Relaxed structures: amorphous SiO2/HfO2 with an oxide layer of 75% Tb and 25% Po

Each slab has the added oxide between SiO2 below and HfO2 above. Learned potentials melted, quenched and relaxed it. DFT then relaxed only its middle, for up to 12 steps.

A slab (Hf24O109Po2Si24Tb6), relaxed in r2SCAN:
165
Lattice="10.5 0 0 0 10.5 0 0 0 29" pbc="T T F"
O 1.002 2.716 5.12
O 2.278 7.878 5.141
O 2.104 0.169 5.182
O 9.487 4.816 5.237
O 1.642 5.239 5.248
O 3.65 2.209 5.385
O 10.461 9.365 5.444
Si 2.14 1.703 5.734
Si 0.465 4.179 5.662
Si 1.547 9.244 5.723
O 4.192 6.049 5.827
Si 2.596 6.413 5.846
O 9.032 7.354 5.828
O 7.857 9.764 5.79
O 6.905 5.936 5.885
O 5.622 3.816 5.984
Si 8.516 5.862 6.098
O 6.033 1.217 6.157
Si 4.952 2.414 6.332
Si 9.152 8.893 6.256
Si 5.515 5.344 6.5
Si 6.982 0.121 6.859
O 0.287 3.91 7.252
O 1.738 9.137 7.327
O 2.01 1.713 7.371
O 2.138 6.531 7.401
O 8.753 5.523 7.662
O 6.092 9.52 7.689
O 8.085 0.843 7.842
O 4.447 2.524 7.883
O 9.304 9.105 7.891
O 5.449 5.414 8.135
Si 2.284 7.912 8.224
O 3.814 0.083 8.25
Si 3.244 1.565 8.413
Si 9.769 4.477 8.352
O 3.886 8.082 8.472
O 8.826 3.183 8.612
Si 4.805 9.402 8.66
Si 8.767 10.266 8.923
Si 6.078 5.708 9.59
O 1.519 8.022 9.649
O 9.763 0.668 9.82
Si 7.767 3.245 9.795
O 10.397 4.968 9.773
O 6.499 7.239 9.777
O 2.883 1.628 9.935
O 6.432 2.367 9.881
O 7.363 4.812 9.989
O 7.862 9.487 10.035
O 5.26 9.496 10.201
O 2.41 5.097 10.386
Si 6.611 8.649 10.621
O 5.009 5.227 10.758
O 0.77 2.39 11.021
Si 0.901 5.231 11.015
Si 9.822 1.638 11.136
O 8.616 2.787 11.133
Si 1.535 8.102 11.306
Si 2.287 1.924 11.39
Si 3.6 4.733 11.402
O 3.515 3.101 11.737
O 0.715 6.695 11.677
O 3.033 8.172 11.866
Po 5.996 2.611 12.003
O 0.571 9.123 12.088
O 5.899 0.739 12.165
O 6.42 8.381 12.172
O 0.988 4.372 12.425
O 2.31 0.752 12.454
O 9.606 0.942 12.532
Tb 4.244 9.823 12.766
O 3.66 5.368 12.874
Tb 5.519 6.654 13.31
Hf 0.267 10.328 13.684
O 7.457 5.884 13.85
Po 1.737 5.249 14.142
O 6.075 2.941 14.155
O 4.179 0.951 14.336
O 4.784 8.419 14.358
Tb 9.099 7.07 14.575
O 9.321 9.397 14.654
O 10.287 5.069 14.797
Si 5.45 1.66 15.04
O 1.974 3.521 15.047
O 1.754 9.503 15.048
O 0.169 1.353 15.138
O 6.668 0.691 15.364
O 5.258 6.08 15.488
Tb 6.969 4.591 15.688
Hf 0.046 3.31 16.047
Tb 8.627 0.621 16.135
Tb 2.701 0.998 16.097
O 8.633 2.913 16.108
O 0.236 7.549 16.236
Hf 4.677 7.843 16.238
O 4.661 2.453 16.253
Si 1.533 8.528 16.34
O 8.352 6.225 16.445
O 2.745 7.469 16.64
O 4.115 9.841 16.629
O 1.1 2.11 17.396
O 0.256 4.745 17.658
O 1.377 9.492 17.67
O 6.194 4.311 17.785
Hf 9.644 6.67 17.845
O 5.928 8.33 17.805
O 6.232 1.249 18.091
Hf 4.712 2.921 18.237
O 3.501 1.243 18.414
O 8.806 8.405 18.387
Hf 4.845 10.182 18.426
O 9.18 0.818 18.476
O 3.215 4.203 18.627
Hf 0.554 1.146 19.007
Hf 1.462 4.553 19.266
O 8.451 6.11 19.349
Hf 7.139 7.983 19.425
Hf 7.104 4.662 19.546
Hf 1.846 8.442 19.495
O 3.643 8.98 19.472
Hf 7.512 1.407 19.575
O 8.372 3.135 19.607
O 0.949 6.563 19.569
O 6.36 9.889 19.948
O 0.653 2.873 19.998
O 5.792 2.913 20.019
O 5.971 6.4 20.023
O 0.684 9.916 20.066
O 7.144 1.165 21.64
O 7.147 4.672 21.643
O 7.146 8.164 21.647
O 1.897 1.169 21.652
O 1.9 4.667 21.659
O 1.897 8.162 21.652
O 4.617 1.158 21.84
O 9.873 1.168 21.842
O 4.623 4.661 21.849
O 9.874 4.664 21.846
O 4.621 8.158 21.846
O 9.872 8.166 21.84
Hf 0.491 2.916 22.14
Hf 5.734 2.91 22.124
Hf 0.491 6.415 22.137
Hf 5.74 6.411 22.134
Hf 0.489 9.915 22.132
Hf 5.735 9.91 22.129
Hf 3.153 1.157 23.237
Hf 8.4 1.165 23.226
Hf 3.156 4.658 23.242
Hf 8.401 4.664 23.229
Hf 3.153 8.156 23.237
Hf 8.404 8.165 23.229
O 1.861 2.909 23.615
O 7.109 2.917 23.591
O 1.861 6.417 23.614
O 7.111 6.416 23.608
O 1.861 9.914 23.603
O 7.109 9.92 23.598
O 4.305 2.904 23.659
O 9.549 2.913 23.661
O 4.305 6.406 23.664
O 9.55 6.417 23.655
O 4.304 9.907 23.662
O 9.55 9.915 23.655

A slab (Hf24O109Po2Si24Tb6), relaxed in r2SCAN:
165
Lattice="10.5 0 0 0 10.5 0 0 0 29" pbc="T T F"
O 3.56 4.599 5.144
O 1.228 3.155 5.347
O 6.222 5.467 5.398
O 5.62 2.829 5.47
O 1.014 5.761 5.497
O 0.452 0.403 5.741
Si 5.069 4.354 5.79
Si 2.032 4.522 5.795
O 8.871 6.285 5.811
O 6.392 0.08 5.855
O 6.923 8.059 5.919
O 0.21 8.219 6.002
Si 7.275 6.494 6.153
Si 0.953 1.858 6.308
Si 10.4 6.647 6.298
Si 6.131 1.59 6.422
Si 7.186 9.444 6.734
Si 10.399 9.663 6.674
O 8.786 9.761 6.844
O 2.431 1.623 6.917
O 7.603 1.926 6.981
O 10.278 2.245 7.362
O 4.848 4.446 7.397
O 2.263 4.556 7.407
O 5.017 1.381 7.575
O 8.531 4.134 7.737
O 7.056 6.276 7.744
Si 8.781 2.547 7.869
O 0.083 6.417 7.908
Si 3.51 1.493 8.109
O 0.661 9.747 8.12
O 6.623 9.384 8.269
Si 3.548 4.322 8.366
Si 7.683 5.137 8.675
O 3.064 0.186 8.918
O 3.448 2.837 9.014
Si 1.451 0.045 9.334
O 0.29 3.969 9.311
Si 10.43 5.546 9.275
O 8.864 2.176 9.443
O 3.426 5.249 9.646
O 8.851 5.73 9.646
O 6.612 4.404 9.652
O 0.877 1.508 9.785
Si 6.541 9.239 9.875
O 4.979 8.953 10.072
Si 10.27 2.67 10.193
O 0.949 6.138 10.37
O 7.329 7.91 10.427
O 6.963 0.064 10.733
O 3 7.456 10.694
O 1.39 9.729 10.706
Si 2.495 5.948 10.797
O 4.808 1.483 11.193
Si 6.535 4.157 11.268
Si 4.182 8.313 11.289
O 7.077 2.662 11.684
O 10.077 3.102 11.71
Si 7.809 7.083 11.734
Si 6.306 1.166 11.773
Po 3.479 2.901 11.845
O 5.021 4.259 11.803
O 9.445 7.033 11.757
O 7.388 5.451 11.905
O 2.643 5.149 12.197
O 3.58 9.53 12.221
Si 1.939 9.769 12.237
O 5.042 7.539 12.376
O 1.383 8.304 12.709
Si 0.02 7.479 12.875
O 1.713 0.573 13.109
O 7.401 7.904 13.076
O 6.206 0.583 13.287
Tb 9.155 4.344 13.414
O 3.784 2.726 13.801
O 0.384 6.171 13.77
O 9.704 8.47 13.868
Hf 5.215 8.819 13.978
O 7.392 3.719 14.453
Tb 3.357 5.357 14.483
Si 8.247 8.019 14.591
O 8.509 6.415 14.927
O 4.444 7.346 15.034
Tb 2.493 1.183 15.139
Tb 6.056 2.132 15.143
O 3.835 9.844 15.06
O 10.117 3.749 15.214
O 6.861 8.753 15.17
O 4.985 4.515 15.728
Hf 0.186 7.108 15.677
O 2.154 6.596 15.821
O 2.305 3.676 15.912
O 1.153 8.918 16.012
O 9.072 8.615 16.079
Tb 7.162 5.073 16.353
O 0.664 1.397 16.506
O 4.149 1.924 16.49
Hf 3.177 8.346 16.468
O 6.224 0.311 16.753
Po 0.536 3.54 16.903
O 6.934 2.943 17.061
O 10.303 5.912 17.201
Hf 7.387 9.224 17.172
Hf 0.173 10.104 17.359
Hf 4.205 3.805 17.453
O 7.318 7.093 17.539
O 2.726 10.269 17.535
O 8.786 0.193 17.735
O 4.897 8.582 17.76
Hf 4.618 0.546 17.974
O 5.602 5.124 18.326
O 2.255 7.743 18.297
O 2.546 4.485 18.386
O 8.376 4.555 18.522
O 9.635 8.472 18.613
O 5.025 2.49 18.779
Hf 9.142 6.47 18.865
Hf 6.97 3.146 18.996
Hf 5.864 7.206 19.075
O 7.061 9.187 19.21
O 0.4 0.083 19.399
Hf 2.255 6.115 19.373
Hf 8.792 10.1 19.718
Tb 2.376 9.563 19.752
O 4.009 0.373 19.884
O 7.718 1.444 19.889
O 0.384 6.348 19.983
O 7.516 6.639 20.044
O 4.048 6.738 19.992
O 2.243 2.852 21.606
O 5.745 2.856 21.603
O 9.237 2.859 21.607
O 2.259 8.101 21.599
O 5.752 8.105 21.599
O 9.245 8.106 21.606
O 2.248 0.326 21.795
O 5.752 0.329 21.794
O 9.25 0.329 21.798
O 2.251 5.574 21.799
O 5.751 5.577 21.802
O 9.251 5.58 21.809
Hf 0.498 1.442 22.088
Hf 3.999 1.444 22.084
Hf 7.499 1.448 22.086
Hf 0.503 6.69 22.089
Hf 4.003 6.693 22.085
Hf 7.5 6.696 22.091
Hf 2.249 4.106 23.192
Hf 5.748 4.106 23.191
Hf 9.247 4.107 23.196
Hf 2.253 9.354 23.184
Hf 5.752 9.358 23.184
Hf 9.25 9.359 23.189
O 0.501 0.001 23.615
O 4 0.005 23.609
O 7.502 0.008 23.612
O 0.493 2.81 23.562
O 3.998 2.812 23.558
O 7.492 2.814 23.564
O 0.503 5.252 23.621
O 3.997 5.256 23.617
O 7.498 5.257 23.621
O 0.508 8.061 23.556
O 4.007 8.063 23.557
O 7.497 8.065 23.563

A slab (Hf24O109Po2Si24Tb6), relaxed in r2SCAN:
165
Lattice="10.5 0 0 0 10.5 0 0 0 29" pbc="T T F"
O 8.038 7.598 5.153
O 1.297 8.131 5.239
O 9.515 9.741 5.176
O 1.598 0.231 5.403
O 1.614 5.299 5.356
O 8.597 4.931 5.539
O 6.602 9.758 5.632
O 2.584 2.646 5.653
Si 0.568 9.525 5.736
Si 8.099 9.102 5.783
O 4.185 0.449 6.114
Si 8.619 6.443 6.117
Si 1.216 6.733 6.079
Si 2.69 1.112 6.236
O 0.085 3.268 6.151
Si 1.607 3.85 6.161
O 10.165 6.702 6.519
Si 9.147 3.828 6.614
O 7.977 2.748 6.78
Si 5.559 10.349 6.772
O 2.138 6.81 7.415
O 8.351 9.051 7.395
O 0.426 9.484 7.363
O 6.371 1.012 7.519
O 7.773 6.522 7.49
O 2.039 4.202 7.679
O 2.243 1.185 7.805
O 9.152 0.88 7.98
Si 7.746 1.691 7.976
O 5.19 9.317 8.004
O 9.245 4.48 8.123
Si 9.56 9.828 8.15
Si 2.451 5.575 8.427
O 6.657 4.666 8.75
Si 8.066 5.465 8.67
O 4.051 5.562 8.673
Si 2.176 1.825 9.359
Si 5.409 5.464 9.517
Si 5.442 8.741 9.511
O 7.503 1.915 9.561
O 3.663 2.505 9.602
O 9.851 9.173 9.605
O 1.47 5.729 9.673
O 5.782 7.103 9.697
O 1.205 3.08 10.009
O 8.462 6.123 10.074
O 6.602 9.793 10.056
O 1.759 0.663 10.348
O 4.143 9.033 10.414
Si 6.853 0.82 10.577
O 5.147 4.386 10.76
Si 1.256 4.54 10.767
Si 4.509 2.868 10.927
Si 0.129 8.86 10.985
O 5.529 1.57 11.143
O 1.703 8.498 11.134
O 10.295 4.845 11.46
Si 9.236 6.061 11.478
O 9.877 7.549 11.742
Si 3.167 8.964 11.706
O 7.78 0.642 11.859
O 2.365 4.769 11.859
O 10.257 10.017 12.022
O 3.789 2.65 12.363
Tb 1.196 1.133 12.458
O 3.161 10.329 12.596
O 8.29 5.731 12.735
O 3.77 7.815 12.7
O 9.367 2.285 13.168
Si 8.082 1.305 13.308
O 5.963 6.643 13.446
Tb 4.757 1.083 13.645
O 1.272 2.944 13.784
Tb 3.07 4.264 13.806
O 6.743 2.072 13.859
Tb 9.598 9.04 13.911
Si 7.348 6.05 14.043
Si 4.651 7.438 14.012
O 8.258 0.093 14.345
O 0.738 0.025 14.376
Po 10.168 3.891 14.449
O 3.862 6.215 14.793
O 8.06 7.367 14.758
O 3.937 2.551 14.994
O 7.256 4.731 14.955
O 4.989 8.683 14.99
O 1.379 5.134 15.196
O 2.005 8.329 15.46
Tb 7.126 2.698 15.994
O 9.477 2.77 16.046
Hf 2.348 6.608 16.14
O 9.915 8.922 16.15
Hf 1.196 10.02 16.178
O 1.577 1.725 16.48
O 5.401 1.019 16.551
O 9.479 5.984 16.66
Hf 8.483 7.707 16.731
Hf 3.615 1.912 16.906
Tb 5.009 9.191 17.16
O 3.038 10.326 17.241
O 3.933 6.954 17.51
O 7.293 9.582 17.524
O 3.59 3.943 17.575
O 6.627 6.838 17.743
Hf 0.08 2.079 17.797
O 6.352 3.794 17.771
O 1.402 6.917 17.939
O 0.487 0.085 18.119
O 0.828 3.913 18.065
Hf 4.977 5.332 18.165
O 8.581 2.121 18.387
Hf 10.324 5.713 18.425
O 9.159 7.54 18.751
O 3.321 1.825 19.034
O 3.686 8.975 19.303
Po 7.819 10.434 19.327
Hf 2.219 10.491 19.34
Hf 7.422 3.438 19.421
Hf 2.381 3.675 19.435
O 8.698 5.017 19.422
Hf 2.627 7.285 19.521
Hf 7.505 6.861 19.552
O 3.635 5.388 19.672
O 6.542 1.56 19.892
O 0.965 1.935 19.87
O 6.21 5.232 19.936
O 1.236 8.755 20.024
O 6.661 8.771 19.965
O 1.105 5.371 20.055
O 2.304 0.02 21.611
O 7.554 0.019 21.615
O 2.302 3.52 21.613
O 7.554 3.519 21.617
O 2.304 7.019 21.61
O 7.556 7.018 21.615
O 5.026 0.02 21.808
O 10.275 0.019 21.803
O 5.024 3.517 21.807
O 10.274 3.52 21.808
O 5.028 7.018 21.806
O 10.275 7.02 21.807
Hf 0.89 1.771 22.094
Hf 6.142 1.77 22.1
Hf 0.889 5.271 22.094
Hf 6.141 5.267 22.098
Hf 0.891 8.77 22.092
Hf 6.142 8.769 22.097
Hf 3.554 0.018 23.197
Hf 8.807 0.018 23.198
Hf 3.553 3.517 23.198
Hf 8.804 3.519 23.201
Hf 3.554 7.018 23.194
Hf 8.805 7.019 23.2
O 2.259 1.771 23.569
O 4.701 1.768 23.624
O 7.511 1.771 23.575
O 9.952 1.768 23.621
O 2.258 5.274 23.568
O 4.699 5.267 23.62
O 7.509 5.271 23.573
O 9.951 5.27 23.622
O 2.26 8.772 23.567
O 4.701 8.768 23.62
O 7.51 8.772 23.572
O 9.953 8.769 23.62

A slab (Hf24O109Po2Si24Tb6), relaxed in r2SCAN:
165
Lattice="10.5 0 0 0 10.5 0 0 0 30" pbc="T T F"
O 3.55 8.438 5.494
O 6.117 7.909 5.556
O 8.722 7.001 5.726
O 0.806 8.001 5.688
O 2.307 5.9 5.935
Si 2.321 7.546 6.116
O 5.354 0.035 6.153
O 6.654 5.325 6.196
Si 4.986 8.916 6.181
Si 7.18 6.887 6.286
O 6.625 2.439 6.558
Si 10.06 7.42 6.592
O 7.717 10.283 7.022
Si 6.469 0.862 7.078
O 0.992 3.598 7.129
Si 6.401 3.985 7.139
Si 1.484 5.181 7.184
O 0.138 6.085 7.353
O 9.618 8.591 7.644
O 4.889 4.062 7.708
O 2.421 7.739 7.731
O 7.299 7.582 7.772
O 4.834 8.659 7.787
Si 8.091 9.01 8.009
O 7.447 4.266 8.338
O 2.571 5.163 8.409
Si 1.266 2.675 8.464
O 0.709 1.144 8.576
Si 3.432 8.661 8.581
O 2.777 10.134 8.574
O 6.251 1.048 8.703
O 2.889 2.609 8.655
Si 3.678 4.028 8.775
Si 1.463 0.01 9.48
O 8.228 9.297 9.602
O 0.705 3.611 9.669
O 0.458 9.283 9.829
Si 6.937 4.688 9.88
O 5.876 5.993 10.018
O 3.777 7.912 9.959
Si 6.792 1.62 10.13
O 8.425 1.605 10.105
O 4.073 4.149 10.296
O 6.428 3.205 10.4
Si 9.521 9.104 10.607
O 8.167 5.249 10.752
Si 4.893 7.079 10.814
O 2.017 0.546 10.915
O 6.121 0.551 11.193
Si 0.719 3.774 11.268
O 9.406 7.615 11.28
O 5.731 8.305 11.528
Si 9.177 1.47 11.556
O 0.006 2.405 11.75
O 0.033 5.193 11.674
Si 9.149 6.062 11.743
O 9.486 10.347 11.665
Si 3.685 4.585 11.791
O 3.971 6.2 11.841
O 2.163 4.021 12.001
Si 5.55 9.83 12.105
Si 2.428 0.075 12.408
O 3.98 10.134 12.378
O 8.143 1.952 12.64
O 4.676 3.938 12.856
O 1.432 9.498 13.151
O 8.757 5.928 13.32
O 2.115 1.206 13.589
O 6.319 9.915 13.567
Si 1.102 0.089 14.405
Tb 7.836 1.054 14.487
O 10.023 0.363 14.64
Po 4.616 2.753 14.559
O 6.564 3.245 14.649
Po 0.212 5.395 14.608
O 6.412 7.374 14.565
O 10.257 3.491 14.873
Tb 7.11 5.444 14.953
Si 6.36 8.9 15.003
O 3.581 4.147 15.45
O 7.695 9.552 15.676
O 5.026 9.257 15.815
O 1.749 10.206 15.817
O 9.204 5.544 16.059
O 1.389 5.798 16.278
O 8.075 1.725 16.612
O 5.136 1.797 16.615
Tb 3.712 0.007 16.848
Hf 9.572 3.19 16.825
O 5.896 5.095 16.857
Tb 9.663 10.219 16.896
O 0.24 1.713 17.071
Tb 3.501 5.2 17.364
O 0.077 8.227 17.533
Hf 10.482 6.187 17.831
Hf 6.522 1.758 18.046
O 0.236 4.155 18.164
O 8.134 3.576 18.346
O 6.213 7.375 18.299
O 5.274 0.162 18.622
O 3.134 3.393 18.649
Hf 6.674 5.394 18.615
O 8.57 6.367 18.613
O 2.64 7.115 18.585
O 7.897 10.482 18.688
O 2.61 10.265 18.756
O 0.092 0.031 18.974
Tb 1.216 2.13 19.023
Hf 1.142 8.762 19.234
Hf 6.364 9.012 19.211
O 6.037 3.35 19.335
O 4.825 5.5 19.586
O 0.35 6.641 19.755
O 9.864 2.119 20.244
Hf 3.768 0.097 20.444
Hf 9.107 0.132 20.369
Hf 8.263 3.264 20.384
Hf 4.103 3.533 20.376
Hf 3.533 6.916 20.373
O 4.812 8.698 20.408
Hf 9.053 7.059 20.491
O 10.082 8.826 20.623
O 4.795 1.698 20.737
O 7.746 5.242 20.81
O 7.618 8.632 20.763
O 7.505 1.524 20.884
O 2.267 1.558 20.882
O 2.675 5.139 20.929
O 2.323 8.621 20.903
O 3.547 3.418 22.53
O 8.796 3.415 22.529
O 3.547 6.907 22.529
O 8.796 6.912 22.528
O 3.55 10.407 22.524
O 8.802 10.409 22.528
O 1.017 3.41 22.719
O 6.267 3.412 22.723
O 1.018 6.909 22.72
O 6.268 6.91 22.725
O 1.022 10.41 22.727
O 6.273 10.409 22.717
Hf 2.134 1.662 23.009
Hf 7.385 1.662 23.005
Hf 2.137 5.161 23.011
Hf 7.386 5.161 23.011
Hf 2.137 8.659 23.007
Hf 7.388 8.659 23.01
Hf 4.799 3.41 24.116
Hf 10.048 3.41 24.113
Hf 4.799 6.908 24.116
Hf 10.05 6.91 24.114
Hf 4.802 10.408 24.108
Hf 10.049 10.409 24.116
O 0.693 1.662 24.538
O 3.502 1.663 24.48
O 5.944 1.657 24.53
O 8.75 1.664 24.481
O 0.697 5.158 24.537
O 3.503 5.167 24.489
O 5.947 5.157 24.541
O 8.754 5.167 24.486
O 0.699 8.658 24.537
O 3.506 8.661 24.479
O 5.949 8.662 24.537
O 8.756 8.662 24.486

A slab (Hf24O109Po2Si24Tb6), relaxed in r2SCAN:
165
Lattice="10.5 0 0 0 10.5 0 0 0 29" pbc="T T F"
O 10.174 3.996 5.123
O 0.719 6.55 5.191
O 10.313 9.225 5.284
O 7.575 3.194 5.425
O 9.475 1.37 5.515
O 2.319 4.42 5.502
O 6.128 1.006 5.601
Si 9.132 2.937 5.832
O 4.923 3.544 5.776
Si 0.816 5 5.756
Si 0.765 8.012 5.895
O 4.152 6.164 6.044
O 2.261 8.677 5.955
Si 6.217 2.586 6.102
Si 10.264 0.127 6.168
O 5.412 8.695 6.178
Si 3.755 4.588 6.275
O 3.888 0.28 6.355
O 1.303 0.606 6.384
Si 5.433 10.312 6.496
Si 2.505 10.096 6.757
Si 4.936 7.294 6.92
O 9.269 3.171 7.436
O 0.504 5.069 7.354
O 6.242 6.45 7.368
O 0.287 7.834 7.439
O 9.679 10.195 7.631
O 6.409 2.52 7.728
O 3.454 4.271 7.838
O 8.171 8.088 7.789
O 6.099 10.469 7.978
Si 9.75 4.507 8.221
O 4.032 7.667 8.225
Si 9.619 8.668 8.189
O 8.523 5.543 8.347
O 2.544 9.824 8.349
Si 7.463 6.754 8.36
Si 6.594 1.3 8.789
Si 3.284 8.681 9.218
Si 3.018 3.971 9.342
O 8.077 1.334 9.443
O 1.804 2.878 9.451
O 10.115 4.217 9.751
O 9.825 8.552 9.761
O 6.971 6.96 9.901
O 5.611 1.31 10.047
O 2.577 5.317 10.13
O 2.121 8.053 10.143
O 4.382 9.275 10.24
O 4.211 3.387 10.277
Si 0.581 3.173 10.495
O 10.241 1.869 10.925
Si 8.683 1.321 10.965
Si 4.631 2.037 11.078
Si 9.48 8.861 11.302
O 3.436 0.942 11.407
O 8.752 10.267 11.449
Si 7.263 6.761 11.516
Si 2.262 5.22 11.745
Si 1.764 8.111 11.714
Si 4.078 9.95 11.674
O 1.22 3.914 11.818
O 7.649 5.255 11.928
O 8.533 7.725 11.913
O 7.791 1.964 12.093
O 0.415 8.929 12.064
O 1.468 6.588 12.163
O 5.913 7.043 12.415
O 3.007 8.925 12.444
O 5.306 2.449 12.451
Tb 5.643 4.607 12.669
O 3.52 5.055 12.668
O 5.324 10.069 12.657
Hf 6.887 0.939 13.661
Po 1.565 1.849 14.103
Po 9.609 5.516 14.073
Tb 5.16 8.317 14.105
O 0.475 3.426 14.539
O 7.096 9.548 14.454
O 8.425 1.421 14.742
O 5.594 4.146 14.759
O 8.436 6.936 14.827
O 5.439 1.446 14.931
O 3.159 2.896 15.007
O 0.838 6.115 15.016
Si 4.802 2.837 15.381
O 8.638 4.345 15.361
O 3.333 8.089 15.525
O 0.79 1.107 15.705
Hf 8.036 8.573 15.909
Hf 9.404 2.492 16.115
O 6.053 7.66 16.068
O 10.042 8.947 16.081
Tb 1.919 4.42 16.354
Hf 1.171 7.737 16.353
Tb 6.721 4.697 16.814
O 4.924 3.186 16.932
O 7.73 2.826 17.199
Hf 4.379 7.694 17.242
O 0.152 3.745 17.259
O 2.642 6.317 17.333
O 10.48 6.652 17.48
O 7.918 9.333 17.793
O 1.608 8.894 17.933
O 9.726 1.599 17.97
O 5.113 5.943 18.068
O 4.392 9.442 18.08
O 2.519 3.226 18.203
O 7.831 5.869 18.396
Tb 10.136 9.912 18.393
Tb 4.617 2.511 19.021
Hf 0.762 2.754 18.996
Hf 9.723 5.954 19.096
O 6.375 1.022 19.153
Hf 7.967 2.326 19.176
O 1.298 0.71 19.266
O 6.516 3.796 19.298
Hf 2.812 5.743 19.346
Hf 2.824 9.691 19.375
O 1.041 4.956 19.488
Hf 7.019 9.672 19.546
Hf 6.27 5.863 19.705
O 9.329 3.84 19.808
O 3.39 7.63 19.803
O 6.251 7.837 19.78
O 8.773 0.452 19.94
O 9.468 7.744 19.901
O 3.902 0.696 19.998
O 4.145 4.466 20.002
O 2.543 2.438 21.53
O 7.793 2.44 21.534
O 2.534 5.924 21.532
O 7.784 5.924 21.534
O 2.541 9.428 21.531
O 7.793 9.428 21.532
O 5.068 2.433 21.727
O 10.317 2.43 21.724
O 5.06 5.932 21.733
O 10.311 5.926 21.729
O 5.063 9.429 21.728
O 10.317 9.425 21.721
Hf 3.953 0.683 22.016
Hf 9.204 0.677 22.014
Hf 3.947 4.181 22.019
Hf 9.194 4.177 22.02
Hf 3.947 7.679 22.02
Hf 9.199 7.675 22.017
Hf 1.284 2.429 23.112
Hf 6.535 2.432 23.117
Hf 1.28 5.925 23.116
Hf 6.531 5.93 23.12
Hf 1.283 9.425 23.112
Hf 6.534 9.429 23.114
O 0.136 0.675 23.539
O 2.575 0.681 23.481
O 5.387 0.681 23.542
O 7.827 0.682 23.481
O 0.129 4.176 23.546
O 2.571 4.178 23.49
O 5.38 4.181 23.548
O 7.821 4.181 23.495
O 0.132 7.678 23.544
O 2.571 7.677 23.487
O 5.382 7.684 23.55
O 7.823 7.678 23.485
